Relaxed point defects in CdMg4Te5 (I-4)

Each is one defect in a periodic cell, named by the atoms that it adds and removes. Nearby atoms may have rearranged, and its site needn't be the most stable one. Unless it was free, the lattice is the bulk crystal's, which may come from another functional.

Cd in place of one Te atom (Cd6Mg20Te24, charge +4), relaxed in r2SCAN+rVV10:
50
Lattice="0 10.2062 0 -10.2062 0 0 -5.1031 5.1031 16.1348" pbc="T T T"
Mg -4.206 1.993 0.078
Mg -2.059 6.28 0.087
Mg -6.062 8.148 0.117
Te -7.14 6.101 1.642
Te -3.024 4.07 1.651
Te -0.99 8.188 1.726
Te -5.088 10.188 1.667
Mg -9.142 7.142 3.263
Mg -3.062 9.203 3.279
Cd -5.272 5.229 3.523
Mg -6.735 10.999 3.666
Mg -1.517 3.303 3.876
Te -10.096 5.146 4.903
Te -3.953 7.18 4.927
Te -8.139 9.093 4.909
Te -2.025 11.124 4.94
Te -6.049 3.031 4.99
Mg -6.067 8.115 6.525
Mg -8.137 4.046 6.556
Mg -12.137 6.131 6.565
Cd -10.128 10.177 6.616
Mg -4.004 12.172 6.619
Te -2.953 4.044 8.066
Te -7.129 6.106 8.061
Te -5.071 10.142 8.107
Te -9.119 12.26 8.146
Te -11.179 8.122 8.166
Cd -5.061 5.075 9.609
Mg -9.123 7.102 9.682
Mg -13.234 9.15 9.667
Mg -7.071 11.214 9.654
Mg -11.171 13.246 9.701
Te -8.091 9.168 11.219
Te -10.161 5.088 11.296
Te -3.981 7.093 11.27
Te -12.167 11.16 11.273
Te -6.099 13.243 11.311
Mg -6.047 8.128 12.637
Mg -14.111 12.422 12.652
Mg -12.206 6.07 12.825
Mg -8.266 14.036 12.755
Cd -10.088 10.142 12.862
Te -7.201 6.15 14.444
Te -5.147 10.271 14.439
Te -11.177 8.055 14.479
Te -13.11 14.219 14.504
Te -9.187 12.22 14.602
Mg -12.87 9.804 15.566
Cd -5.284 14.741 15.694
Cd -6.227 8.233 15.985

Cd in place of one Te atom (Cd6Mg20Te24, charge -2), relaxed in r2SCAN+rVV10:
50
Lattice="0 10.2062 0 -10.2062 0 0 -5.1031 5.1031 16.1348" pbc="T T T"
Mg -4.169 2.073 0.017
Mg -6.203 8.341 0.026
Mg -2.082 6.055 0.063
Cd -0.733 0.761 0.632
Cd -8.662 2.207 1.259
Te -7.113 6.168 1.521
Te -1.069 8.109 1.602
Te -2.848 3.904 1.652
Te -5.223 10.316 1.735
Mg -10.722 2.347 3.114
Cd -5.016 5.011 3.076
Mg -9.226 7.028 3.151
Mg -3.12 9.122 3.165
Mg -7.481 1.162 3.478
Te -10.203 4.875 4.663
Te -4.065 7.084 4.834
Te -6.027 3.074 4.942
Te -8.133 8.987 4.863
Te -2.093 11.083 4.893
Mg -12.154 6.033 6.303
Mg -8.167 4.085 6.365
Mg -6.079 8.081 6.46
Cd -10.19 10.065 6.455
Mg -4.022 12.232 6.486
Te -3.008 4.095 8.03
Te -5.057 10.159 8.047
Te -9.162 12.24 8.021
Te -7.207 6.105 8.063
Te -11.274 8.034 8.111
Mg -11.207 3.045 9.628
Mg -7.081 11.265 9.593
Cd -5.091 5.146 9.673
Mg -9.209 7.107 9.727
Mg -13.255 9.186 9.721
Te -8.087 9.216 11.152
Te -10.278 5.059 11.286
Te -12.307 11.31 11.28
Te -6.126 13.271 11.277
Te -4.063 7.181 11.354
Cd -10.104 10.32 12.803
Mg -6.147 8.215 12.92
Mg -8.213 14.244 12.866
Mg -12.269 6.087 13.012
Mg -14.254 12.486 13
Te -7.383 6.186 14.324
Te -11.136 8.249 14.353
Te -5.183 10.368 14.389
Te -9.215 12.319 14.6
Te -13.44 14.49 14.724
Mg -13.214 9.352 15.82

Cd in place of one Te atom (Cd6Mg20Te24, charge -4), relaxed in r2SCAN+rVV10:
50
Lattice="0 10.2062 0 -10.2062 0 0 -5.1031 5.1031 16.1348" pbc="T T T"
Mg -6.154 8.076 0.03
Mg -2.005 6.096 0.057
Mg -8.658 3.368 0.688
Te -7.309 6.066 1.547
Te -0.928 8.216 1.473
Te -3.254 4.119 1.588
Te -4.922 10.079 1.552
Cd -9.513 1.251 2.377
Mg -6.894 1.546 2.68
Mg -10.98 3.472 2.76
Cd -5.249 5.255 3.234
Mg -9.154 7.321 3.182
Mg -2.824 9.252 3.157
Te -2.008 11.425 4.737
Te -4.012 7.279 4.845
Te -7.974 9.3 4.758
Te -10.204 5.283 4.864
Te -6.051 3.106 4.95
Cd -10.153 10.24 6.246
Mg -8.198 4.102 6.362
Mg -2.054 6.155 6.449
Mg -6.139 8.165 6.429
Mg -4.017 12.201 6.448
Te -7.148 6.112 8.036
Te -11.229 8.213 8.041
Te -3.047 4.083 8.057
Te -5.097 10.193 8.078
Te -9.19 12.295 8.051
Mg -9.185 7.153 9.622
Mg -7.157 11.238 9.633
Mg -3.065 9.163 9.676
Mg -11.253 13.248 9.676
Cd -5.128 5.078 9.753
Te -10.247 5.122 11.218
Te -8.15 9.184 11.191
Te -12.261 11.192 11.243
Te -4.058 7.168 11.352
Te -6.165 13.183 11.352
Mg -6.175 8.202 12.917
Mg -4.119 12.059 12.945
Mg -8.27 14.242 12.895
Mg -12.222 6.098 13.002
Cd -10.259 9.997 13.018
Te -7.322 6.146 14.335
Te -13.166 14.102 14.357
Te -9.177 12.189 14.531
Te -5.093 10.085 14.6
Te -11.473 8.126 14.726
Cd -14.89 5.878 15.864
Mg -9.256 7.127 16.081

Cd in place of one Te atom (Cd6Mg20Te24, charge -3, atomic moments summing to 0.3 μB), loosely relaxed in r2SCAN+rVV10:
50
Lattice="0 10.2062 0 -10.2062 0 0 -5.1031 5.1031 16.1348" pbc="T T T"
Mg -6.146 8.07 0.033
Mg -1.919 6.179 0.1
Mg -8.227 3.365 0.448
Te -7.295 6.023 1.54
Te -0.879 8.36 1.46
Te -3.177 4.144 1.593
Te -4.933 10.086 1.556
Cd -9.542 1.568 2.144
Mg -6.933 1.46 2.763
Mg -9.2 7.271 3.136
Mg -1.154 3.126 3.227
Cd -5.224 5.207 3.226
Mg -2.852 9.21 3.155
Te -8.048 9.344 4.652
Te -10.262 5.234 4.818
Te -4.048 7.254 4.831
Te -6.097 3.104 4.948
Te -2.194 11.285 4.943
Mg -6.188 8.224 6.347
Cd -10.149 10.225 6.287
Mg -8.233 4.13 6.363
Mg -2.073 6.164 6.445
Mg -4.16 12.242 6.585
Te -7.16 6.159 7.989
Te -9.191 12.297 8.041
Te -3.064 4.113 8.084
Te -11.219 8.188 8.055
Te -5.15 10.148 8.12
Mg -9.175 7.14 9.635
Cd -5.168 5.114 9.746
Mg -3.068 9.132 9.682
Mg -7.181 11.246 9.658
Mg -11.264 13.228 9.66
Te -10.215 5.078 11.194
Te -8.138 9.176 11.219
Te -12.274 11.183 11.249
Te -4.062 7.159 11.378
Te -6.133 13.178 11.353
Mg -12.192 6.041 12.944
Mg -8.246 14.216 12.877
Mg -6.157 8.216 12.962
Cd -10.202 10.127 12.955
Mg -14.313 12.057 12.989
Te -7.32 6.129 14.314
Te -13.156 14.112 14.382
Te -11.277 8.101 14.561
Te -9.134 12.198 14.57
Te -5.031 10.065 14.677
Cd -14.857 6.049 15.65
Mg -9.18 7.122 16.119

One interstitial Mg atom (Cd10Mg41Te50, charge +2), relaxed in r2SCAN+rVV10:
101
Lattice="10.2062 -10.2062 -6.4539 10.2062 0 12.9078 -5.1031 -15.3092 -3.227" pbc="T T T"
Te 6.148 -23.451 -8.055
Mg 4.115 -22.462 -6.457
Mg 6.146 -18.368 -6.463
Mg 8.134 -14.292 -6.465
Te 5.146 -20.427 -4.866
Te 7.173 -16.346 -4.864
Te 9.178 -22.487 -4.806
Te 1.025 -18.368 -4.79
Te 3.032 -14.278 -4.845
Te 9.187 -12.29 -4.842
Te 5.117 -10.203 -4.834
Mg 3.033 -9.257 -3.301
Mg 7.165 -21.433 -3.221
Mg 3.254 -19.334 -3.227
Mg 9.16 -17.351 -3.205
Mg -1.077 -17.155 -3.22
Cd 5.129 -15.288 -3.233
Mg 1.027 -13.226 -3.23
Mg 11.152 -13.241 -3.163
Mg 7.152 -11.254 -3.249
Te 8.184 -9.203 -1.665
Te 8.132 -19.383 -1.626
Te 4.092 -17.337 -1.561
Te 0.024 -15.253 -1.592
Te 10.219 -15.322 -1.62
Te 6.152 -13.236 -1.589
Te 12.3 -11.251 -1.648
Te 2.084 -11.217 -1.615
Te -2.064 -9.175 -1.646
Te 4.077 -7.148 -1.565
Cd 10.2 -20.417 0.008
Mg 6.147 -18.366 0.02
Mg 2.049 -16.297 0.005
Mg 12.224 -16.326 0.028
Mg -2.043 -14.27 0.007
Mg 8.182 -14.288 -0.01
Mg 4.092 -12.267 0.004
Mg 14.276 -12.234 0.049
Cd -0.027 -10.228 -0.004
Cd 10.229 -10.246 0.009
Mg 6.187 -8.36 0.001
Mg 1.847 -6.188 -0.003
Mg 5.104 -5.105 -0.003
Te 13.233 -24.486 1.581
Te 11.235 -18.351 1.643
Te 7.176 -16.328 1.588
Te 3.035 -14.267 1.604
Te 13.234 -14.281 1.603
Te 9.179 -12.286 1.64
Te 5.094 -10.244 1.648
Te 15.296 -10.196 1.624
Te 11.229 -8.142 1.615
Te 7.145 -6.132 1.564
Te 3.061 -4.078 1.563
Te 1.007 -8.177 1.669
Cd 15.287 -25.497 3.224
Mg 13.286 -19.384 3.195
Mg 9.19 -17.324 3.209
Cd 5.111 -15.301 3.228
Cd 15.297 -15.306 3.243
Mg 1.019 -13.277 3.248
Mg 11.227 -13.277 3.245
Mg 7.16 -11.248 3.237
Mg 17.326 -11.228 3.223
Mg 3.048 -9.223 3.236
Mg 13.26 -9.188 3.226
Mg 9.262 -7.184 3.288
Cd 5.099 -5.105 3.45
Te 12.318 -21.476 4.784
Te 8.08 -19.354 4.778
Te 2.06 -11.249 4.837
Te 12.268 -11.238 4.821
Te 8.129 -9.169 4.817
Te 10.179 -5.087 4.826
Te 14.273 -17.398 4.873
Te 10.197 -15.319 4.853
Te 6.134 -13.238 4.868
Te 16.322 -13.235 4.869
Te 4.041 -7.223 4.9
Te 14.26 -7.175 4.862
Te 6.153 -2.985 4.899
Cd 10.2 -20.41 6.231
Mg 12.284 -16.252 6.39
Mg 8.172 -14.258 6.441
Mg 16.315 -8.19 6.427
Mg 12.22 -6.134 6.413
Mg 4.084 -12.246 6.464
Mg 14.276 -12.239 6.462
Cd 10.215 -10.199 6.451
Mg 6.133 -8.186 6.486
Mg 8.174 -4.09 6.482
Te 7.14 -16.321 8.013
Te 9.179 -12.258 8.086
Te 5.107 -10.216 8.069
Te 11.238 -8.116 8.094
Te 7.149 -6.136 8.05
Te 9.157 -2.053 8.085
Mg 7.143 -11.225 9.669
Mg 9.16 -7.15 9.67
Mg 11.19 -3.05 9.676
Te 10.163 -5.089 11.263

One interstitial Cd atom (Cd11Mg40Te50, charge +2), relaxed in r2SCAN+rVV10:
101
Lattice="10.2062 -10.2062 -6.4539 10.2062 0 12.9078 -5.1031 -15.3092 -3.227" pbc="T T T"
Te 6.137 -23.451 -8.053
Mg 8.163 -14.272 -6.459
Mg 4.113 -22.446 -6.447
Mg 6.098 -18.374 -6.45
Te 7.167 -16.341 -4.882
Te 3.053 -14.267 -4.873
Te 9.153 -22.521 -4.781
Te 5.108 -20.41 -4.846
Te 1.047 -18.324 -4.796
Te 9.183 -12.277 -4.822
Mg 3.079 -9.176 -3.395
Mg 0.941 -13.404 -3.341
Mg 7.164 -11.227 -3.25
Mg 7.111 -21.431 -3.221
Mg 3.094 -19.389 -3.235
Mg -1.032 -17.331 -3.228
Cd 5.096 -15.326 -3.23
Mg 11.223 -13.249 -3.214
Mg 9.046 -17.272 -3.104
Te 2.061 -11.266 -1.666
Te -2.102 -9.152 -1.674
Te 8.165 -9.184 -1.655
Te 8.134 -19.395 -1.626
Te 4.067 -17.374 -1.593
Te -0.003 -15.309 -1.601
Te 10.227 -15.295 -1.606
Te 6.174 -13.253 -1.622
Te 12.279 -11.236 -1.628
Te 4.085 -7.126 -1.625
Cd 10.194 -20.406 0.034
Mg 6.11 -18.372 0.008
Mg 2.033 -16.347 -0.007
Mg 12.242 -16.316 0.029
Mg -2.06 -14.303 -0.012
Mg 8.179 -14.295 0.006
Mg 4.134 -12.403 -0.005
Mg 14.287 -12.236 0.017
Cd -0.187 -10.273 0
Cd 10.23 -10.193 0.009
Cd 3.028 -9.186 -0.011
Mg 6.256 -8.118 -0.006
Mg 1.996 -5.976 -0.002
Te 13.249 -24.492 1.587
Te 11.239 -18.34 1.644
Te 7.164 -16.34 1.578
Te 3.013 -14.3 1.612
Te 13.243 -14.265 1.597
Te 9.177 -12.268 1.624
Te 5.107 -10.214 1.626
Te 15.302 -10.211 1.628
Te 11.241 -8.132 1.645
Te 7.182 -6.109 1.607
Te 3.054 -4.039 1.618
Te 1.011 -8.125 1.663
Mg 13.286 -19.38 3.204
Mg 9.183 -17.322 3.213
Cd 5.102 -15.34 3.228
Cd 15.308 -15.302 3.226
Mg 11.233 -13.274 3.235
Mg 17.342 -11.228 3.223
Mg 13.272 -9.186 3.223
Mg 9.206 -7.124 3.233
Cd 5.121 -5.078 3.247
Mg 1.012 -13.298 3.261
Mg 7.266 -11.295 3.339
Mg 3.062 -9.183 3.401
Te 12.309 -21.475 4.79
Te 8.101 -19.368 4.79
Te 10.204 -15.306 4.836
Te 2.044 -11.268 4.848
Te 12.274 -11.237 4.812
Te 8.13 -9.145 4.814
Te 10.196 -5.088 4.837
Te 14.272 -17.376 4.857
Te 6.109 -13.259 4.869
Te 16.346 -13.243 4.861
Te 14.268 -7.175 4.864
Te 4.084 -7.132 4.894
Te 6.134 -3.02 4.877
Cd 10.323 -20.187 6.254
Mg 12.248 -16.317 6.427
Mg 8.167 -14.305 6.438
Mg 14.296 -12.239 6.43
Cd 10.212 -10.207 6.426
Mg 16.333 -8.176 6.419
Mg 12.231 -6.122 6.413
Mg 8.166 -4.08 6.448
Mg 4.08 -12.247 6.483
Mg 6.13 -8.165 6.482
Te 7.172 -16.341 8.041
Te 15.345 -10.216 8.043
Te 7.168 -6.127 8.043
Te 9.151 -12.254 8.069
Te 5.102 -10.202 8.058
Te 11.212 -8.124 8.068
Te 9.163 -2.073 8.092
Mg 7.112 -11.239 9.664
Mg 9.175 -7.12 9.666
Mg 11.212 -3.046 9.686
Te 10.184 -5.094 11.277
Cd 10.208 -0.006 12.903

One Cd vacancy (Cd9Mg40Te50, charge -2), relaxed in r2SCAN+rVV10:
99
Lattice="10.2062 -10.2062 -6.4539 10.2062 0 12.9078 -5.1031 -15.3092 -3.227" pbc="T T T"
Te 6.047 -23.598 -8.179
Mg 4.178 -22.504 -6.535
Mg 6.119 -18.393 -6.449
Mg 8.23 -14.204 -6.363
Te 9.252 -12.117 -4.955
Te 7.172 -16.353 -4.872
Te 3.033 -14.275 -4.863
Te 9.166 -22.505 -4.819
Te 5.089 -20.43 -4.847
Te 1.02 -18.339 -4.793
Te 5.114 -10.202 -4.835
Mg -1.121 -17.287 -3.292
Mg 11.111 -13.22 -3.311
Mg 7.243 -11.287 -3.33
Mg 7.134 -21.44 -3.248
Mg 3.064 -19.402 -3.24
Mg 9.182 -17.339 -3.218
Cd 5.115 -15.312 -3.23
Mg 0.992 -13.284 -3.226
Mg 3.085 -9.195 -3.236
Te 12.277 -11.24 -1.675
Te 8.132 -9.181 -1.667
Te 8.134 -19.384 -1.636
Te 4.062 -17.381 -1.585
Te -0.017 -15.309 -1.607
Te 10.211 -15.298 -1.622
Te 6.142 -13.233 -1.601
Te 2.062 -11.246 -1.636
Te -2.074 -9.176 -1.647
Te 4.064 -7.171 -1.58
Te 0.002 -5.085 -1.602
Mg -2.15 -14.227 -0.104
Cd 10.207 -10.215 -0.051
Cd 10.206 -20.43 0.011
Mg 6.122 -18.376 0.009
Mg 2.013 -16.319 -0.01
Mg 12.229 -16.324 -0.005
Mg 8.168 -14.293 -0.016
Mg 4.088 -12.252 -0.001
Mg 14.271 -12.222 -0.015
Cd -0.023 -10.219 0.004
Mg 6.138 -8.191 -0.015
Mg 2.029 -6.106 0.005
Te 11.23 -18.34 1.646
Te 7.163 -16.338 1.597
Te 3.04 -14.28 1.6
Te 13.241 -14.271 1.589
Te 9.166 -12.27 1.633
Te 5.105 -10.212 1.619
Te 15.324 -10.225 1.622
Te 11.243 -8.153 1.63
Te 1.034 -8.147 1.644
Te 7.168 -6.15 1.592
Te 3.025 -4.05 1.592
Te 13.391 -24.57 1.733
Mg 13.27 -19.417 3.231
Mg 1.011 -13.281 3.244
Mg 11.217 -13.275 3.236
Mg 7.128 -11.252 3.247
Mg 3.062 -9.205 3.238
Mg 13.294 -9.186 3.221
Mg 9.193 -7.146 3.229
Cd 5.08 -5.096 3.215
Mg 9.178 -17.339 3.255
Cd 5.1 -15.31 3.282
Cd 15.316 -15.29 3.253
Mg 17.398 -11.128 3.314
Te 12.267 -21.464 4.822
Te 8.12 -19.366 4.837
Te 2.075 -11.255 4.834
Te 12.279 -11.239 4.82
Te 8.138 -9.173 4.82
Te 10.202 -5.104 4.846
Te 14.261 -17.379 4.868
Te 10.187 -15.291 4.853
Te 6.125 -13.234 4.905
Te 16.369 -13.242 4.876
Te 4.066 -7.176 4.872
Te 14.272 -7.176 4.886
Te 6.143 -3.04 4.87
Cd 10.216 -20.406 6.449
Mg 16.422 -8.225 6.387
Mg 12.217 -16.334 6.457
Mg 8.108 -14.388 6.541
Mg 14.318 -12.238 6.461
Cd 10.202 -10.224 6.478
Mg 6.112 -8.193 6.48
Mg 12.248 -6.113 6.467
Mg 8.179 -4.065 6.479
Mg 4.015 -12.354 6.568
Te 7.168 -6.143 8.047
Te 9.145 -12.274 8.098
Te 5.094 -10.22 8.071
Te 11.237 -8.134 8.102
Te 9.178 -2.074 8.132
Te 7.013 -16.251 8.19
Mg 9.191 -7.118 9.715
Mg 7.075 -11.316 9.758
Mg 11.288 -2.956 9.798
